Relaxed structures from a DFT study of the reaction P (second layer) + Si (top layer) → P (top layer) + Si (second layer) (direct exchange between the top two layers; the two bonded atoms swap places directly, with no adatom or vacancy to help) on clean Si(001)-2×1, strained by −1.5% in its plane

They can include metastable forms and reference structures, such as a clean host or a free molecule. Learned potentials proposed many of the starting structures, and made any amorphous part.

A slab (H32PSi111, net moment 1 μB), relaxed in r2SCAN+rVV10 with the first 64 atoms held:
144
Lattice="15.1441 0 0 0 15.1441 0 0 0 22.5" pbc="T T F"
H 1.893 0.771 6
H 5.679 0.771 6
H 9.465 0.771 6
H 13.251 0.771 6
H 1.893 3.015 6
H 5.679 3.015 6
H 9.465 3.015 6
H 13.251 3.015 6
H 1.893 4.557 6
H 5.679 4.557 6
H 9.465 4.557 6
H 13.251 4.557 6
H 1.893 6.801 6
H 5.679 6.801 6
H 9.465 6.801 6
H 13.251 6.801 6
H 1.893 8.343 6
H 5.679 8.343 6
H 9.465 8.343 6
H 13.251 8.343 6
H 1.893 10.587 6
H 5.679 10.587 6
H 9.465 10.587 6
H 13.251 10.587 6
H 1.893 12.129 6
H 5.679 12.129 6
H 9.465 12.129 6
H 13.251 12.129 6
H 1.893 14.373 6
H 5.679 14.373 6
H 9.465 14.373 6
H 13.251 14.373 6
Si 1.893 1.893 6.98
Si 5.679 1.893 6.98
Si 9.465 1.893 6.98
Si 13.251 1.893 6.98
Si 1.893 5.679 6.98
Si 5.679 5.679 6.98
Si 9.465 5.679 6.98
Si 13.251 5.679 6.98
Si 1.893 9.465 6.98
Si 5.679 9.465 6.98
Si 9.465 9.465 6.98
Si 13.251 9.465 6.98
Si 1.893 13.251 6.98
Si 5.679 13.251 6.98
Si 9.465 13.251 6.98
Si 13.251 13.251 6.98
Si 0 1.893 8.354
Si 3.786 1.893 8.354
Si 7.572 1.893 8.354
Si 11.358 1.893 8.354
Si 0 5.679 8.354
Si 3.786 5.679 8.354
Si 7.572 5.679 8.354
Si 11.358 5.679 8.354
Si 0 9.465 8.354
Si 3.786 9.465 8.354
Si 7.572 9.465 8.354
Si 11.358 9.465 8.354
Si 0 13.251 8.354
Si 3.786 13.251 8.354
Si 7.572 13.251 8.354
Si 11.358 13.251 8.354
Si 7.513 -0.001 9.729
Si 11.367 0.002 9.73
Si 15.073 0.001 9.727
Si 3.842 3.787 9.72
Si 7.555 3.784 9.715
Si 11.413 3.787 9.731
Si 15.125 3.787 9.724
Si 3.81 7.568 9.727
Si 7.522 7.575 9.72
Si 11.387 7.572 9.723
Si 15.09 7.572 9.725
Si 3.848 11.359 9.723
Si 7.559 11.359 9.726
Si 11.414 11.358 9.731
Si 15.124 11.359 9.726
Si 3.796 15.142 9.724
Si 9.434 0.002 11.021
Si 1.92 3.784 11.002
Si 9.475 3.778 11.012
Si 1.876 7.569 11.007
Si 9.448 7.611 11
Si 1.919 11.358 11
Si 9.488 11.37 11.018
Si 1.858 15.14 11.002
Si 13.214 0.004 11.199
Si 5.711 3.763 11.175
Si 13.279 3.785 11.192
Si 5.668 7.583 11.189
Si 13.232 7.58 11.191
Si 5.708 11.358 11.185
Si 13.278 11.361 11.197
Si 5.644 15.127 11.185
Si 1.88 1.891 12.345
Si 9.507 5.704 12.3
Si 1.899 9.465 12.346
Si 9.446 1.896 12.371
Si 1.932 5.674 12.35
Si 9.478 9.483 12.368
Si 1.889 13.248 12.35
Si 9.46 13.257 12.365
Si 5.652 1.877 12.594
Si 13.237 1.9 12.621
Si 5.7 5.662 12.575
Si 13.268 5.685 12.597
Si 5.681 9.473 12.607
Si 13.253 9.467 12.618
Si 5.68 13.241 12.615
Si 13.243 13.255 12.617
P 7.724 5.717 13.745
Si 7.618 1.747 13.881
Si 0.089 1.781 13.894
Si 3.675 1.998 13.882
Si 11.241 2.01 13.897
Si 3.733 5.559 13.914
Si 11.265 5.6 13.862
Si 0.119 5.789 13.885
Si 7.666 9.325 13.872
Si 0.105 9.35 13.887
Si 3.696 9.582 13.885
Si 11.269 9.592 13.899
Si 3.689 13.131 13.889
Si 11.257 13.15 13.896
Si 7.666 13.33 13.896
Si 0.09 13.361 13.891
Si 8.553 3.748 14.518
Si 10.367 0.004 14.626
Si 0.997 3.781 14.63
Si 2.826 7.571 14.628
Si 10.407 7.588 14.638
Si 8.559 11.319 14.632
Si 0.987 11.358 14.631
Si 2.795 15.134 14.628
Si 8.139 7.468 15.307
Si 3.214 3.771 15.397
Si 10.723 3.832 15.357
Si 0.609 7.568 15.383
Si 3.204 11.355 15.392
Si 10.769 11.368 15.387
Si 0.581 15.141 15.387
Si 8.154 15.128 15.382

A slab (H32PSi111, net moment 1 μB), relaxed in r2SCAN+rVV10 with the first 64 atoms held:
144
Lattice="15.1441 0 0 0 15.1441 0 0 0 22.5" pbc="T T F"
H 1.893 0.771 6
H 5.679 0.771 6
H 9.465 0.771 6
H 13.251 0.771 6
H 1.893 3.015 6
H 5.679 3.015 6
H 9.465 3.015 6
H 13.251 3.015 6
H 1.893 4.557 6
H 5.679 4.557 6
H 9.465 4.557 6
H 13.251 4.557 6
H 1.893 6.801 6
H 5.679 6.801 6
H 9.465 6.801 6
H 13.251 6.801 6
H 1.893 8.343 6
H 5.679 8.343 6
H 9.465 8.343 6
H 13.251 8.343 6
H 1.893 10.587 6
H 5.679 10.587 6
H 9.465 10.587 6
H 13.251 10.587 6
H 1.893 12.129 6
H 5.679 12.129 6
H 9.465 12.129 6
H 13.251 12.129 6
H 1.893 14.373 6
H 5.679 14.373 6
H 9.465 14.373 6
H 13.251 14.373 6
Si 1.893 1.893 6.98
Si 5.679 1.893 6.98
Si 9.465 1.893 6.98
Si 13.251 1.893 6.98
Si 1.893 5.679 6.98
Si 5.679 5.679 6.98
Si 9.465 5.679 6.98
Si 13.251 5.679 6.98
Si 1.893 9.465 6.98
Si 5.679 9.465 6.98
Si 9.465 9.465 6.98
Si 13.251 9.465 6.98
Si 1.893 13.251 6.98
Si 5.679 13.251 6.98
Si 9.465 13.251 6.98
Si 13.251 13.251 6.98
Si 0 1.893 8.354
Si 3.786 1.893 8.354
Si 7.572 1.893 8.354
Si 11.358 1.893 8.354
Si 0 5.679 8.354
Si 3.786 5.679 8.354
Si 7.572 5.679 8.354
Si 11.358 5.679 8.354
Si 0 9.465 8.354
Si 3.786 9.465 8.354
Si 7.572 9.465 8.354
Si 11.358 9.465 8.354
Si 0 13.251 8.354
Si 3.786 13.251 8.354
Si 7.572 13.251 8.354
Si 11.358 13.251 8.354
Si 3.85 0.001 9.728
Si 7.55 -0.001 9.723
Si 11.419 -0.001 9.728
Si 15.123 0.001 9.728
Si 3.799 3.786 9.723
Si 7.512 3.786 9.72
Si 11.39 3.786 9.715
Si 15.081 3.786 9.727
Si 3.85 7.571 9.728
Si 7.55 7.574 9.723
Si 11.419 7.573 9.728
Si 15.123 7.571 9.728
Si 3.806 11.358 9.729
Si 7.51 11.358 9.726
Si 11.373 11.358 9.727
Si 15.081 11.358 9.725
Si 1.92 0.001 11.002
Si 1.865 3.786 11.005
Si 9.452 3.785 10.976
Si 1.92 7.572 11.002
Si 9.484 7.585 11
Si 1.866 11.358 11.002
Si 9.436 11.358 11.006
Si 9.484 15.131 10.999
Si 5.712 0.001 11.199
Si 13.275 0.005 11.202
Si 5.65 3.786 11.182
Si 13.225 3.786 11.2
Si 5.712 7.571 11.199
Si 13.275 7.567 11.202
Si 5.654 11.358 11.199
Si 13.221 11.358 11.193
Si 1.895 1.892 12.35
Si 9.503 1.893 12.307
Si 1.895 5.68 12.35
Si 9.503 5.678 12.307
Si 1.893 9.465 12.347
Si 1.893 13.252 12.347
Si 9.464 9.469 12.355
Si 9.464 13.247 12.354
Si 5.677 1.905 12.613
Si 13.241 1.898 12.627
Si 5.677 5.666 12.613
Si 13.241 5.673 12.627
Si 5.684 9.463 12.621
Si 13.251 9.466 12.613
Si 13.251 13.25 12.614
Si 5.684 13.253 12.622
Si 7.712 2.004 13.823
Si 7.712 5.566 13.822
Si 3.69 1.782 13.896
Si 11.229 1.809 13.879
Si 0.096 2.006 13.892
Si 0.096 5.564 13.893
Si 3.69 5.792 13.896
Si 11.229 5.762 13.878
Si 3.69 9.353 13.89
Si 11.262 9.361 13.891
Si 0.097 9.576 13.89
Si 7.674 9.565 13.902
Si 0.097 13.138 13.891
Si 7.674 13.151 13.902
Si 3.689 13.365 13.89
Si 11.262 13.357 13.891
Si 0.986 0 14.632
Si 2.796 3.787 14.635
Si 0.988 7.57 14.631
Si 2.795 11.359 14.627
Si 10.371 11.359 14.64
Si 8.594 0.008 14.654
Si 8.594 7.563 14.651
Si 10.545 3.786 14.921
P 8.234 3.785 15.165
Si 3.203 -0.001 15.391
Si 10.802 0.009 15.365
Si 0.583 3.785 15.392
Si 3.204 7.575 15.392
Si 10.801 7.563 15.362
Si 0.581 11.357 15.389
Si 8.156 11.358 15.394

A slab (H32PSi111, net moment 1 μB), relaxed in r2SCAN+rVV10 with the first 64 atoms held:
144
Lattice="15.1441 0 0 0 15.1441 0 0 0 22.5" pbc="T T F"
H 1.893 0.771 6
H 5.679 0.771 6
H 9.465 0.771 6
H 13.251 0.771 6
H 1.893 3.015 6
H 5.679 3.015 6
H 9.465 3.015 6
H 13.251 3.015 6
H 1.893 4.557 6
H 5.679 4.557 6
H 9.465 4.557 6
H 13.251 4.557 6
H 1.893 6.801 6
H 5.679 6.801 6
H 9.465 6.801 6
H 13.251 6.801 6
H 1.893 8.343 6
H 5.679 8.343 6
H 9.465 8.343 6
H 13.251 8.343 6
H 1.893 10.587 6
H 5.679 10.587 6
H 9.465 10.587 6
H 13.251 10.587 6
H 1.893 12.129 6
H 5.679 12.129 6
H 9.465 12.129 6
H 13.251 12.129 6
H 1.893 14.373 6
H 5.679 14.373 6
H 9.465 14.373 6
H 13.251 14.373 6
Si 1.893 1.893 6.98
Si 5.679 1.893 6.98
Si 9.465 1.893 6.98
Si 13.251 1.893 6.98
Si 1.893 5.679 6.98
Si 5.679 5.679 6.98
Si 9.465 5.679 6.98
Si 13.251 5.679 6.98
Si 1.893 9.465 6.98
Si 5.679 9.465 6.98
Si 9.465 9.465 6.98
Si 13.251 9.465 6.98
Si 1.893 13.251 6.98
Si 5.679 13.251 6.98
Si 9.465 13.251 6.98
Si 13.251 13.251 6.98
Si 0 1.893 8.354
Si 3.786 1.893 8.354
Si 7.572 1.893 8.354
Si 11.358 1.893 8.354
Si 0 5.679 8.354
Si 3.786 5.679 8.354
Si 7.572 5.679 8.354
Si 11.358 5.679 8.354
Si 0 9.465 8.354
Si 3.786 9.465 8.354
Si 7.572 9.465 8.354
Si 11.358 9.465 8.354
Si 0 13.251 8.354
Si 3.786 13.251 8.354
Si 7.572 13.251 8.354
Si 11.358 13.251 8.354
Si 3.848 -0.001 9.723
Si 7.558 -0.001 9.726
Si 11.414 -0.001 9.732
Si 15.123 0 9.727
Si 3.81 3.79 9.727
Si 7.522 3.784 9.721
Si 11.386 3.786 9.723
Si 15.09 3.786 9.725
Si 3.842 7.572 9.72
Si 7.555 7.574 9.715
Si 11.413 7.57 9.731
Si 15.125 7.572 9.725
Si 3.796 11.361 9.725
Si 7.512 11.359 9.728
Si 11.368 11.356 9.73
Si 15.073 11.358 9.727
Si 1.919 0.002 11
Si 9.448 3.745 11
Si 1.876 3.79 11.006
Si 1.92 7.576 11.003
Si 9.475 7.578 11.012
Si 1.858 11.363 11.003
Si 9.434 11.355 11.019
Si 9.487 15.131 11.018
Si 5.708 -0.001 11.186
Si 5.669 3.775 11.189
Si 13.232 3.778 11.192
Si 5.711 7.594 11.175
Si 13.279 7.572 11.193
Si 5.644 11.375 11.186
Si 13.215 11.354 11.199
Si 13.277 15.142 11.198
Si 1.899 1.894 12.346
Si 1.932 5.685 12.35
Si 9.509 5.652 12.301
Si 1.882 9.469 12.345
Si 9.479 1.872 12.368
Si 9.446 9.461 12.368
Si 9.46 13.242 12.363
Si 1.89 13.256 12.35
Si 5.682 1.885 12.608
Si 13.253 1.891 12.619
Si 5.7 5.696 12.576
Si 13.268 5.674 12.599
Si 5.653 9.481 12.594
Si 13.238 9.459 12.62
Si 13.243 13.247 12.617
Si 5.681 13.261 12.617
P 7.725 5.642 13.746
Si 3.696 1.777 13.885
Si 11.267 1.77 13.899
Si 0.105 2.006 13.886
Si 7.666 2.033 13.873
Si 0.12 5.565 13.886
Si 3.732 5.801 13.914
Si 11.264 5.758 13.863
Si 3.677 9.361 13.883
Si 11.241 9.353 13.895
Si 0.089 9.574 13.893
Si 7.619 9.613 13.882
Si 0.091 13.138 13.891
Si 7.668 13.171 13.896
Si 3.689 13.372 13.889
Si 11.256 13.355 13.896
Si 8.553 7.612 14.518
Si 8.561 0.038 14.631
Si 2.823 3.787 14.627
Si 0.998 7.573 14.629
Si 2.796 11.369 14.63
Si 10.367 11.358 14.629
Si 0.99 15.141 14.628
Si 10.412 3.774 14.653
Si 8.138 3.89 15.309
Si 3.204 0.004 15.391
Si 0.608 3.786 15.384
Si 10.723 7.53 15.353
Si 3.215 7.588 15.397
Si 0.581 11.358 15.386
Si 8.153 11.374 15.385
Si 10.77 15.138 15.386

A slab (H32PSi111, net moment 1 μB), relaxed in r2SCAN+rVV10 with the first 64 atoms held:
144
Lattice="15.1441 0 0 0 15.1441 0 0 0 22.5" pbc="T T F"
H 1.893 0.771 6
H 5.679 0.771 6
H 9.465 0.771 6
H 13.251 0.771 6
H 1.893 3.015 6
H 5.679 3.015 6
H 9.465 3.015 6
H 13.251 3.015 6
H 1.893 4.557 6
H 5.679 4.557 6
H 9.465 4.557 6
H 13.251 4.557 6
H 1.893 6.801 6
H 5.679 6.801 6
H 9.465 6.801 6
H 13.251 6.801 6
H 1.893 8.343 6
H 5.679 8.343 6
H 9.465 8.343 6
H 13.251 8.343 6
H 1.893 10.587 6
H 5.679 10.587 6
H 9.465 10.587 6
H 13.251 10.587 6
H 1.893 12.129 6
H 5.679 12.129 6
H 9.465 12.129 6
H 13.251 12.129 6
H 1.893 14.373 6
H 5.679 14.373 6
H 9.465 14.373 6
H 13.251 14.373 6
Si 1.893 1.893 6.98
Si 5.679 1.893 6.98
Si 9.465 1.893 6.98
Si 13.251 1.893 6.98
Si 1.893 5.679 6.98
Si 5.679 5.679 6.98
Si 9.465 5.679 6.98
Si 13.251 5.679 6.98
Si 1.893 9.465 6.98
Si 5.679 9.465 6.98
Si 9.465 9.465 6.98
Si 13.251 9.465 6.98
Si 1.893 13.251 6.98
Si 5.679 13.251 6.98
Si 9.465 13.251 6.98
Si 13.251 13.251 6.98
Si 0 1.893 8.354
Si 3.786 1.893 8.354
Si 7.572 1.893 8.354
Si 11.358 1.893 8.354
Si 0 5.679 8.354
Si 3.786 5.679 8.354
Si 7.572 5.679 8.354
Si 11.358 5.679 8.354
Si 0 9.465 8.354
Si 3.786 9.465 8.354
Si 7.572 9.465 8.354
Si 11.358 9.465 8.354
Si 0 13.251 8.354
Si 3.786 13.251 8.354
Si 7.572 13.251 8.354
Si 11.358 13.251 8.354
Si 3.849 0 9.726
Si 7.555 0 9.727
Si 11.418 0 9.728
Si 15.123 0 9.729
Si 3.811 3.788 9.73
Si 7.511 3.786 9.728
Si 11.375 3.783 9.725
Si 15.083 3.786 9.726
Si 3.845 7.572 9.722
Si 7.545 7.572 9.718
Si 11.425 7.572 9.714
Si 15.13 7.572 9.727
Si 3.812 11.356 9.73
Si 7.512 11.358 9.728
Si 11.376 11.36 9.724
Si 15.083 11.359 9.726
Si 1.919 0.001 11.002
Si 9.49 -0.001 11.009
Si 1.869 3.787 11.001
Si 9.441 3.776 11.006
Si 1.922 7.573 11.006
Si 9.493 7.571 10.972
Si 1.869 11.358 11.001
Si 9.442 11.366 11.005
Si 5.708 0 11.194
Si 13.274 0 11.201
Si 5.659 3.796 11.207
Si 13.221 3.781 11.193
Si 5.697 7.573 11.189
Si 13.276 7.572 11.186
Si 5.659 11.348 11.207
Si 13.221 11.364 11.192
Si 1.89 1.894 12.346
Si 1.894 5.678 12.35
Si 9.436 5.687 12.309
Si 9.436 9.456 12.309
Si 1.891 13.251 12.346
Si 9.459 1.888 12.362
Si 1.896 9.468 12.351
Si 9.459 13.253 12.359
Si 5.676 1.894 12.614
Si 13.242 1.894 12.624
Si 5.692 5.697 12.629
Si 13.262 5.681 12.603
Si 5.692 9.448 12.629
Si 13.261 9.463 12.602
Si 5.676 13.251 12.614
Si 13.242 13.251 12.624
Si 11.242 5.703 13.834
Si 11.242 9.442 13.834
Si 3.686 1.782 13.889
Si 11.252 1.771 13.911
Si 0.095 2.005 13.891
Si 7.657 2.018 13.902
Si 0.098 5.561 13.894
Si 7.716 5.697 13.865
Si 3.692 5.796 13.895
Si 3.693 9.351 13.896
Si 7.716 9.449 13.866
Si 0.098 9.58 13.893
Si 0.095 13.136 13.891
Si 7.659 13.127 13.9
Si 3.686 13.363 13.89
Si 11.251 13.376 13.909
Si 2.798 3.789 14.63
Si 10.311 3.75 14.642
Si 0.983 7.57 14.63
Si 2.8 11.357 14.634
Si 10.311 11.396 14.641
Si 0.989 15.143 14.627
Si 8.546 0.001 14.654
Si 10.416 7.573 14.979
P 8.125 7.573 15.142
Si 8.104 3.858 15.342
Si 8.105 11.288 15.343
Si 3.202 0.001 15.388
Si 10.764 0.001 15.408
Si 0.583 3.782 15.394
Si 3.193 7.573 15.391
Si 0.582 11.359 15.393
